Relaxed structures from a DFT study of MoCl adsorbed on Mo(110) precovered with 7.1 Cl per nm²

They can include metastable forms and reference structures, such as a clean host or a free molecule. Learned potentials proposed many of the starting structures, and made any amorphous part.

A slab (Cl9Mo65), relaxed in rev-vdW-DF2 with the first 32 atoms held:
74
Lattice="10.9074 0 0 -3.6358 10.2836 0 0 0 25" pbc="T T F"
Mo 0 0 6
Mo 2.727 0 6
Mo 5.454 0 6
Mo 8.181 0 6
Mo -0.909 2.571 6
Mo 1.818 2.571 6
Mo 4.545 2.571 6
Mo 7.272 2.571 6
Mo -1.818 5.142 6
Mo 0.909 5.142 6
Mo 3.636 5.142 6
Mo 6.363 5.142 6
Mo -2.727 7.713 6
Mo 0 7.713 6
Mo 2.727 7.713 6
Mo 5.454 7.713 6
Mo 0.909 1.285 8.226
Mo 3.636 1.285 8.226
Mo 6.363 1.285 8.226
Mo 9.089 1.285 8.226
Mo 0 3.856 8.226
Mo 2.727 3.856 8.226
Mo 5.454 3.856 8.226
Mo 8.181 3.856 8.226
Mo -0.909 6.427 8.226
Mo 1.818 6.427 8.226
Mo 4.545 6.427 8.226
Mo 7.272 6.427 8.226
Mo -1.818 8.998 8.226
Mo 0.909 8.998 8.226
Mo 3.636 8.998 8.226
Mo 6.363 8.998 8.226
Mo 5.435 0.013 10.435
Mo 1.836 2.558 10.435
Mo 7.253 2.584 10.435
Mo 3.655 5.129 10.435
Mo 2.741 0.021 10.469
Mo 10.903 0 10.457
Mo -0.909 2.571 10.455
Mo -1.813 5.142 10.457
Mo 0.905 5.145 10.471
Mo 6.348 5.121 10.469
Mo -2.727 7.713 10.463
Mo 0.002 7.708 10.457
Mo 2.727 7.713 10.455
Mo 5.452 7.717 10.457
Mo 4.549 10.281 10.47
Mo 4.545 2.571 10.555
Mo 9.019 1.321 12.536
Mo 0.071 3.821 12.536
Mo 1.875 6.372 12.536
Mo 3.579 9.053 12.536
Mo 3.593 1.225 12.648
Mo 5.497 3.917 12.648
Mo 7.277 6.435 12.601
Mo -1.823 8.99 12.602
Mo 6.422 1.244 12.701
Mo 0.883 1.25 12.68
Mo 2.668 3.898 12.701
Mo 8.206 3.891 12.68
Mo 4.569 6.463 12.68
Mo 0.884 8.962 12.68
Mo -0.947 6.455 12.88
Mo 6.402 8.972 12.879
Mo -2.728 7.714 14.481
Cl 4.926 0.311 14.586
Cl 10.162 0.624 14.588
Cl 2.287 2.177 14.587
Cl 6.802 2.965 14.587
Cl -1.073 4.519 14.588
Cl 4.164 4.831 14.587
Cl 0.836 7.217 14.589
Cl 4.619 8.208 14.588
Cl -2.733 7.73 16.792

A slab (Cl9Mo65), relaxed in rev-vdW-DF2 with the first 32 atoms held:
74
Lattice="10.9074 0 0 -3.6358 10.2836 0 0 0 25" pbc="T T F"
Mo 0 0 6
Mo 2.727 0 6
Mo 5.454 0 6
Mo 8.181 0 6
Mo -0.909 2.571 6
Mo 1.818 2.571 6
Mo 4.545 2.571 6
Mo 7.272 2.571 6
Mo -1.818 5.142 6
Mo 0.909 5.142 6
Mo 3.636 5.142 6
Mo 6.363 5.142 6
Mo -2.727 7.713 6
Mo 0 7.713 6
Mo 2.727 7.713 6
Mo 5.454 7.713 6
Mo 0.909 1.285 8.226
Mo 3.636 1.285 8.226
Mo 6.363 1.285 8.226
Mo 9.089 1.285 8.226
Mo 0 3.856 8.226
Mo 2.727 3.856 8.226
Mo 5.454 3.856 8.226
Mo 8.181 3.856 8.226
Mo -0.909 6.427 8.226
Mo 1.818 6.427 8.226
Mo 4.545 6.427 8.226
Mo 7.272 6.427 8.226
Mo -1.818 8.998 8.226
Mo 0.909 8.998 8.226
Mo 3.636 8.998 8.226
Mo 6.363 8.998 8.226
Mo 5.435 0.013 10.435
Mo 1.837 2.557 10.435
Mo 7.253 2.585 10.435
Mo 3.655 5.129 10.434
Mo 2.742 0.021 10.469
Mo 10.903 0 10.457
Mo -0.909 2.571 10.454
Mo -1.813 5.141 10.457
Mo 0.905 5.145 10.47
Mo 6.348 5.122 10.469
Mo -2.727 7.713 10.462
Mo 0.002 7.709 10.457
Mo 2.727 7.713 10.454
Mo 5.452 7.717 10.457
Mo 4.549 10.281 10.471
Mo 4.545 2.571 10.555
Mo 9.019 1.321 12.536
Mo 0.07 3.821 12.535
Mo 1.875 6.372 12.535
Mo 3.579 9.053 12.536
Mo 3.593 1.225 12.648
Mo 5.497 3.917 12.648
Mo 7.277 6.435 12.601
Mo -1.824 8.99 12.602
Mo 6.421 1.244 12.701
Mo 0.883 1.25 12.68
Mo 2.668 3.898 12.701
Mo 8.207 3.891 12.68
Mo 4.569 6.463 12.68
Mo 0.884 8.962 12.68
Mo -0.948 6.454 12.88
Mo 6.401 8.971 12.879
Mo -2.727 7.713 14.481
Cl 4.927 0.312 14.587
Cl 10.162 0.624 14.589
Cl 2.288 2.178 14.587
Cl 6.803 2.966 14.587
Cl -1.072 4.519 14.588
Cl 4.165 4.831 14.587
Cl 0.837 7.218 14.588
Cl 4.619 8.208 14.589
Cl -2.708 7.702 16.792
